Relaxed crystal structures

SbSeI (Pnma), relaxed in r2SCAN+rVV10:
{"group": "Pnma", "cell": {"a": 16.538, "b": 4.158, "c": 5.916}, "sites": [["Sb", "4c", 0.1011, 0.25, 0.0325], ["Se", "4c", 0.9818, 0.25, 0.7449], ["I", "4c", 0.3214, 0.25, 0.198]]}

PbI2 (Pnma), relaxed in r2SCAN+rVV10:
{"group": "Pnma", "cell": {"a": 8.782, "b": 4.974, "c": 10.498}, "sites": [["Pb", "4c", 0.2726, 0.25, 0.077], ["I", "4c", 0.9876, 0.25, 0.6601], ["I", "4c", 0.358, 0.25, 0.4159]]}

PbIF (Pnma), relaxed in r2SCAN+rVV10:
{"group": "Pnma", "cell": {"a": 7.634, "b": 4.232, "c": 9.991}, "sites": [["Pb", "4c", 0.191, 0.25, 0.0829], ["I", "4c", 0.96, 0.25, 0.6769], ["F", "4c", 0.3891, 0.25, 0.4745]]}
